Relaxed structures from a DFT study of the etch step (*Si)(*SiF)2SiF + HF(g) → (*SiF)2SiF2 + *SiH (HF breaking the Si-Si back bond) on Si(110), with one F on each top Si atom

They can include metastable forms, forms that only their symmetry keeps from distorting, and reference structures, such as a clean host or a free molecule. Many lattices were held, and may come from another functional. Learned potentials proposed many of the starting structures, and made any amorphous part.

A slab (13 F, 13 H and 60 Si atoms), relaxed in r2SCAN+rVV10 with the first 24 atoms held:
86
Lattice="11.531 0 0 0 10.8715 0 0 0 25" pbc="T T F"
H 0 0.874 6
H 3.844 0.874 6
H 7.687 0.874 6
H 1.922 3.203 6
H 5.766 3.203 6
H 9.609 3.203 6
H 0 6.309 6
H 3.844 6.309 6
H 7.687 6.309 6
H 1.922 8.639 6
H 5.766 8.639 6
H 9.609 8.639 6
Si 0 0 7.214
Si 3.844 0 7.214
Si 7.687 0 7.214
Si 1.922 4.077 7.214
Si 5.766 4.077 7.214
Si 9.609 4.077 7.214
Si 0 5.436 7.214
Si 3.844 5.436 7.214
Si 7.687 5.436 7.214
Si 1.922 9.513 7.214
Si 5.766 9.513 7.214
Si 9.609 9.513 7.214
Si 0 1.361 9.127
Si 3.843 1.362 9.123
Si 7.688 1.363 9.122
Si 1.922 2.72 9.129
Si 5.766 2.719 9.126
Si 9.609 2.721 9.129
Si 0 6.793 9.126
Si 3.844 6.794 9.127
Si 7.687 6.794 9.128
Si 1.922 8.151 9.126
Si 5.766 8.151 9.124
Si 9.609 8.151 9.126
Si 1.925 4.08 11.047
Si 5.766 4.08 11.044
Si 9.606 4.08 11.049
Si 0 5.432 11.043
Si 3.847 5.439 11.049
Si 1.923 9.515 11.04
Si 5.767 9.515 11.036
Si 9.607 9.513 11.04
Si -0.001 10.866 11.039
Si 3.845 10.868 11.032
Si 7.687 10.869 11.031
Si 7.684 5.438 11.05
Si 3.846 1.347 12.951
Si 7.686 1.342 12.953
Si 11.53 1.349 12.957
Si 1.922 2.713 12.961
Si 5.768 2.715 12.958
Si 9.607 2.714 12.965
Si 0.001 6.798 12.953
Si 3.857 6.805 12.967
Si 7.676 6.799 12.971
Si 1.926 8.16 12.96
Si 5.769 8.194 12.975
Si 9.606 8.157 12.96
Si 7.7 0.003 14.897
Si 1.919 4.087 14.876
Si 5.763 4.077 14.885
Si 9.616 4.087 14.883
Si 0.001 5.436 14.872
Si 3.843 5.428 14.883
Si 7.687 5.421 14.892
Si 1.919 9.518 14.888
Si 5.771 9.534 14.937
Si 9.61 9.514 14.886
Si 3.836 10.866 14.882
Si 11.529 10.862 14.884
F 3.771 1.029 16.127
F 7.781 1.04 16.119
F 5.771 8.456 16.118
F 11.529 0.95 16.172
F 5.747 3.112 16.178
F 1.913 3.159 16.186
F 9.64 3.163 16.194
F 0.006 6.381 16.169
F 3.829 6.356 16.191
F 7.699 6.353 16.197
F 1.923 8.565 16.179
F 9.614 8.554 16.172
H 5.284 0.728 17.489
F 5.685 10.764 17.553

A slab (13 F, 13 H and 60 Si atoms), relaxed in r2SCAN+rVV10 with the first 24 atoms held:
86
Lattice="11.531 0 0 0 10.8715 0 0 0 25" pbc="T T F"
H 0 0.874 6
H 3.844 0.874 6
H 7.687 0.874 6
H 1.922 3.203 6
H 5.766 3.203 6
H 9.609 3.203 6
H 0 6.309 6
H 3.844 6.309 6
H 7.687 6.309 6
H 1.922 8.639 6
H 5.766 8.639 6
H 9.609 8.639 6
Si 0 0 7.214
Si 3.844 0 7.214
Si 7.687 0 7.214
Si 1.922 4.077 7.214
Si 5.766 4.077 7.214
Si 9.609 4.077 7.214
Si 0 5.436 7.214
Si 3.844 5.436 7.214
Si 7.687 5.436 7.214
Si 1.922 9.513 7.214
Si 5.766 9.513 7.214
Si 9.609 9.513 7.214
Si 0.002 1.356 9.129
Si 3.845 1.357 9.127
Si 7.688 1.357 9.129
Si 1.922 2.714 9.121
Si 5.767 2.714 9.121
Si 9.61 2.716 9.128
Si 0 6.798 9.125
Si 3.844 6.799 9.124
Si 7.688 6.798 9.125
Si 1.922 8.156 9.129
Si 5.766 8.156 9.128
Si 9.609 8.155 9.126
Si 1.924 4.083 11.026
Si 5.765 4.083 11.027
Si 9.61 4.083 11.041
Si 0.003 5.435 11.038
Si 3.845 5.437 11.038
Si 7.686 5.435 11.039
Si 9.61 9.516 11.041
Si 0.004 10.868 11.05
Si 3.844 10.868 11.045
Si 7.685 10.868 11.049
Si 1.926 9.509 11.053
Si 5.763 9.509 11.052
Si 1.922 2.736 12.944
Si 5.766 2.736 12.944
Si 9.611 8.147 12.948
Si 0.003 1.364 12.963
Si 3.844 1.368 12.956
Si 7.686 1.364 12.963
Si 9.61 2.729 12.96
Si 0.006 6.789 12.959
Si 3.845 6.753 12.984
Si 7.683 6.791 12.958
Si 1.936 8.147 12.974
Si 5.753 8.149 12.974
Si 3.845 0.009 14.885
Si 1.907 4.072 14.885
Si 5.782 4.072 14.886
Si 9.61 4.089 14.887
Si 0 5.433 14.886
Si 3.845 5.401 14.941
Si 7.689 5.434 14.885
Si 1.925 9.529 14.892
Si 5.766 9.53 14.892
Si 9.611 9.508 14.865
Si 7.697 10.861 14.88
Si 11.525 10.861 14.88
F 1.824 3.021 16.102
F 5.866 3.021 16.103
F 3.842 6.467 16.134
F 7.732 0.909 16.194
F 11.497 0.908 16.195
F 3.845 0.973 16.182
F 9.609 3.135 16.177
F 0.005 6.393 16.172
F 7.685 6.392 16.172
F 1.918 8.6 16.199
F 5.77 8.6 16.198
F 9.61 8.563 16.162
H 3.849 3.18 17.467
F 3.846 4.107 17.51

A slab (13 F, 13 H and 60 Si atoms), relaxed in r2SCAN+rVV10 with the first 24 atoms held:
86
Lattice="11.531 0 0 0 10.8715 0 0 0 25" pbc="T T F"
H 0 0.874 6
H 3.844 0.874 6
H 7.687 0.874 6
H 1.922 3.203 6
H 5.766 3.203 6
H 9.609 3.203 6
H 0 6.309 6
H 3.844 6.309 6
H 7.687 6.309 6
H 1.922 8.639 6
H 5.766 8.639 6
H 9.609 8.639 6
Si 0 0 7.214
Si 3.844 0 7.214
Si 7.687 0 7.214
Si 1.922 4.077 7.214
Si 5.766 4.077 7.214
Si 9.609 4.077 7.214
Si 0 5.436 7.214
Si 3.844 5.436 7.214
Si 7.687 5.436 7.214
Si 1.922 9.513 7.214
Si 5.766 9.513 7.214
Si 9.609 9.513 7.214
Si 0 1.361 9.127
Si 3.843 1.363 9.122
Si 7.688 1.363 9.122
Si 1.922 2.721 9.129
Si 5.766 2.719 9.127
Si 9.609 2.72 9.129
Si 0 6.793 9.126
Si 3.844 6.794 9.128
Si 7.687 6.794 9.128
Si 1.922 8.151 9.126
Si 5.765 8.15 9.124
Si 9.609 8.151 9.126
Si 1.924 4.08 11.049
Si 5.765 4.08 11.044
Si 9.607 4.08 11.049
Si 0 5.433 11.042
Si 7.684 5.439 11.05
Si 1.924 9.513 11.04
Si 5.765 9.513 11.037
Si 9.608 9.514 11.04
Si 0 10.866 11.04
Si 3.845 10.867 11.029
Si 7.686 10.867 11.029
Si 3.846 5.439 11.05
Si 3.845 1.344 12.946
Si 7.687 1.345 12.946
Si 0 1.348 12.96
Si 1.923 2.713 12.963
Si 5.765 2.713 12.957
Si 9.609 2.714 12.963
Si 0 6.8 12.952
Si 3.856 6.801 12.971
Si 7.675 6.802 12.969
Si 1.926 8.16 12.961
Si 5.765 8.194 12.979
Si 9.605 8.159 12.96
Si 3.832 0.007 14.887
Si 7.7 0.003 14.884
Si 1.916 4.086 14.881
Si 5.767 4.073 14.884
Si 9.616 4.087 14.88
Si 0.001 5.437 14.87
Si 3.845 5.42 14.889
Si 7.688 5.422 14.886
Si 1.923 9.517 14.888
Si 5.765 9.543 14.936
Si 9.61 9.516 14.888
Si 0.001 10.86 14.888
F 7.772 1.049 16.108
F 3.757 1.054 16.106
F 5.765 8.476 16.129
F 11.529 0.947 16.176
F 5.772 3.109 16.18
F 1.894 3.164 16.194
F 9.633 3.163 16.193
F 0 6.383 16.167
F 3.836 6.35 16.195
F 7.696 6.352 16.193
F 1.927 8.558 16.175
F 9.604 8.559 16.175
H 5.872 0.871 17.498
F 5.781 10.821 17.541

A slab (13 F, 13 H and 60 Si atoms), relaxed in r2SCAN+rVV10 with the first 24 atoms held:
86
Lattice="11.531 0 0 0 10.8715 0 0 0 25" pbc="T T F"
H 0 0.874 6
H 3.844 0.874 6
H 7.687 0.874 6
H 1.922 3.203 6
H 5.766 3.203 6
H 9.609 3.203 6
H 0 6.31 6
H 3.844 6.31 6
H 7.687 6.31 6
H 1.922 8.639 6
H 5.766 8.639 6
H 9.609 8.639 6
Si 0 0 7.214
Si 3.844 0 7.214
Si 7.687 0 7.214
Si 1.922 4.077 7.214
Si 5.766 4.077 7.214
Si 9.609 4.077 7.214
Si 0 5.436 7.214
Si 3.844 5.436 7.214
Si 7.687 5.436 7.214
Si 1.922 9.513 7.214
Si 5.766 9.513 7.214
Si 9.609 9.513 7.214
Si 0 1.355 9.126
Si 3.838 1.356 9.127
Si 7.694 1.356 9.127
Si 1.92 2.718 9.127
Si 5.766 2.704 9.103
Si 9.612 2.718 9.128
Si 0.001 6.796 9.13
Si 3.843 6.8 9.127
Si 7.688 6.8 9.128
Si 1.92 8.158 9.138
Si 5.766 8.153 9.118
Si 9.611 8.157 9.137
Si 1.929 4.091 11.036
Si 5.766 4.074 10.994
Si 9.603 4.091 11.036
Si 3.849 5.438 11.042
Si 7.682 5.437 11.042
Si 5.767 9.516 11.027
Si 0 10.867 11.045
Si 3.841 10.862 11.043
Si 7.692 10.862 11.043
Si 0.001 5.44 11.052
Si 1.921 9.503 11.073
Si 9.612 9.502 11.073
Si 0.001 1.417 12.912
Si 1.945 2.738 12.949
Si 5.766 2.68 12.867
Si 5.767 8.156 12.933
Si 3.842 1.335 12.972
Si 7.692 1.336 12.971
Si 9.588 2.739 12.95
Si 0.002 6.784 12.985
Si 3.861 6.775 12.978
Si 7.672 6.774 12.978
Si 1.93 8.15 13.013
Si 9.603 8.148 13.012
H 5.766 3.661 13.998
Si 0.002 0.086 14.818
Si 1.954 4.067 14.891
Si 9.58 4.068 14.892
Si 0.002 5.394 14.895
Si 5.768 9.481 14.872
Si 1.885 9.578 14.912
Si 9.65 9.577 14.909
Si 3.86 10.848 14.913
Si 7.676 10.848 14.91
Si 3.746 5.593 15.029
Si 7.785 5.591 15.029
Si 5.765 4.856 16.038
F 0 1.025 16.121
F 3.265 6.74 16.058
F 8.264 6.74 16.057
F 5.768 8.435 16.099
F 3.912 0.941 16.192
F 7.629 0.942 16.189
F 1.968 3.095 16.168
F 9.572 3.097 16.17
F 0.004 6.343 16.189
F 5.761 3.291 16.332
F 1.716 8.791 16.295
F 9.814 8.791 16.293
F 5.767 5.568 17.456
